Relaxed crystal structures

Pb5S2I6 (C2/m), relaxed in r2SCAN+rVV10:
{"group": "C2/m", "cell": {"a": 14.4, "b": 4.451, "c": 14.642, "beta": 98.03}, "sites": [["Pb", "2a", 0, 0, 0], ["Pb", "4i", 0.127, 0, 0.4637], ["Pb", "4i", 0.216, 0, 0.7606], ["S", "4i", 0.281, 0, 0.5951], ["I", "4i", 0.1193, 0, 0.2036], ["I", "4i", 0.3633, 0, 0.0645], ["I", "4i", 0.4268, 0, 0.3557]]}

Sr2PbS3 (P-3m1), relaxed in r2SCAN+rVV10:
{"group": "P-3m1", "cell": {"a": 4.24, "c": 10.402}, "sites": [["Pb", "1a", 0, 0, 0], ["S", "2d", "1/3", "2/3", 0.168], ["Sr", "2d", "2/3", "1/3", 0.3326], ["S", "1b", 0, 0, 0.5]]}

Ca5Pb2S2I10 (P3m1), relaxed in r2SCAN+rVV10:
{"group": "P3m1", "cell": {"a": 4.366, "c": 42.109}, "sites": [["S", "1a", 0, 0, 0], ["Pb", "1b", "1/3", "2/3", 0.0388], ["I", "1c", "2/3", "1/3", 0.0861], ["I", "1b", "1/3", "2/3", 0.1672], ["Ca", "1a", 0, 0, 0.2105], ["I", "1c", "2/3", "1/3", 0.2536], ["I", "1b", "1/3", "2/3", 0.336], ["Ca", "1c", "2/3", "1/3", 0.3792], ["S", "1a", 0, 0, 0.4158], ["Ca", "1b", "1/3", "2/3", 0.4524], ["I", "1c", "2/3", "1/3", 0.4955], ["I", "1b", "1/3", "2/3", 0.5779], ["Ca", "1a", 0, 0, 0.6211], ["I", "1c", "2/3", "1/3", 0.6643], ["I", "1b", "1/3", "2/3", 0.7463], ["Ca", "1a", 0, 0, 0.7895], ["I", "1c", "2/3", "1/3", 0.8327], ["I", "1b", "1/3", "2/3", 0.9139], ["Pb", "1c", "2/3", "1/3", 0.9612]]}

Sr5Pb2S2I10 (P3m1), relaxed in r2SCAN+rVV10:
{"group": "P3m1", "cell": {"a": 4.548, "c": 42.412}, "sites": [["S", "1a", 0, 0, 0], ["Pb", "1b", "1/3", "2/3", 0.0365], ["I", "1c", "2/3", "1/3", 0.0811], ["I", "1b", "1/3", "2/3", 0.1605], ["Sr", "1a", 0, 0, 0.2055], ["I", "1c", "2/3", "1/3", 0.2506], ["I", "1b", "1/3", "2/3", 0.331], ["Sr", "1c", "2/3", "1/3", 0.376], ["S", "1a", 0, 0, 0.4149], ["Sr", "1b", "1/3", "2/3", 0.4537], ["I", "1c", "2/3", "1/3", 0.4987], ["I", "1b", "1/3", "2/3", 0.5791], ["Sr", "1a", 0, 0, 0.6242], ["I", "1c", "2/3", "1/3", 0.6693], ["I", "1b", "1/3", "2/3", 0.7494], ["Sr", "1a", 0, 0, 0.7945], ["I", "1c", "2/3", "1/3", 0.8396], ["I", "1b", "1/3", "2/3", 0.9189], ["Pb", "1c", "2/3", "1/3", 0.9635]]}

Cs2PbLa2S5 (R3m), relaxed in r2SCAN+rVV10:
{"group": "R3m", "cell": {"a": 4.288, "c": 117.706}, "sites": [["S", "3a", 0, 0, 0], ["Pb", "3a", 0, 0, 0.3452], ["S", "3a", 0, 0, 0.6964], ["Pb", "3a", 0, 0, 0.0415], ["S", "3a", 0, 0, 0.3934], ["La", "3a", 0, 0, 0.7397], ["S", "3a", 0, 0, 0.0859], ["Cs", "3a", 0, 0, 0.4407], ["S", "3a", 0, 0, 0.795], ["La", "3a", 0, 0, 0.1415], ["S", "3a", 0, 0, 0.4877], ["Cs", "3a", 0, 0, 0.8425], ["S", "3a", 0, 0, 0.1969], ["La", "3a", 0, 0, 0.5433], ["S", "3a", 0, 0, 0.8895], ["Cs", "3a", 0, 0, 0.2443], ["S", "3a", 0, 0, 0.5987], ["La", "3a", 0, 0, 0.9451], ["S", "3a", 0, 0, 0.2913], ["Cs", "3a", 0, 0, 0.6461]]}

Cs4PbSBr4 (Pmm2), relaxed in r2SCAN+rVV10:
{"group": "Pmm2", "cell": {"a": 4.235, "b": 4.258, "c": 40.316}, "sites": [["Pb", "1a", 0, 0, 0], ["S", "1d", 0.5, 0.5, 0.0097], ["Pb", "1d", 0.5, 0.5, 0.0727], ["S", "1a", 0, 0, 0.0751], ["Cs", "1b", 0, 0.5, 0.1478], ["Cs", "1b", 0, 0.5, 0.2524], ["Cs", "1b", 0, 0.5, 0.3583], ["Cs", "1b", 0, 0.5, 0.4642], ["Cs", "1b", 0, 0.5, 0.5702], ["Cs", "1b", 0, 0.5, 0.6761], ["Cs", "1b", 0, 0.5, 0.782], ["Cs", "1b", 0, 0.5, 0.8879], ["Br", "1c", 0.5, 0, 0.1978], ["Br", "1c", 0.5, 0, 0.3036], ["Br", "1c", 0.5, 0, 0.4096], ["Br", "1c", 0.5, 0, 0.5155], ["Br", "1c", 0.5, 0, 0.6215], ["Br", "1c", 0.5, 0, 0.7274], ["Br", "1c", 0.5, 0, 0.8333], ["Br", "1c", 0.5, 0, 0.9374]]}

Cs2PbAc2S5 (R3m), relaxed in r2SCAN+rVV10:
{"group": "R3m", "cell": {"a": 4.411, "c": 117.632}, "sites": [["S", "3a", 0, 0, 0], ["Pb", "3a", 0, 0, 0.3446], ["S", "3a", 0, 0, 0.6955], ["Pb", "3a", 0, 0, 0.0399], ["S", "3a", 0, 0, 0.3913], ["Ac", "3a", 0, 0, 0.738], ["S", "3a", 0, 0, 0.0848], ["Cs", "3a", 0, 0, 0.4393], ["S", "3a", 0, 0, 0.7934], ["Ac", "3a", 0, 0, 0.1404], ["S", "3a", 0, 0, 0.4871], ["Cs", "3a", 0, 0, 0.8417], ["S", "3a", 0, 0, 0.1958], ["Ac", "3a", 0, 0, 0.5428], ["S", "3a", 0, 0, 0.8895], ["Cs", "3a", 0, 0, 0.2441], ["S", "3a", 0, 0, 0.5982], ["Ac", "3a", 0, 0, 0.9451], ["S", "3a", 0, 0, 0.2919], ["Cs", "3a", 0, 0, 0.6464]]}
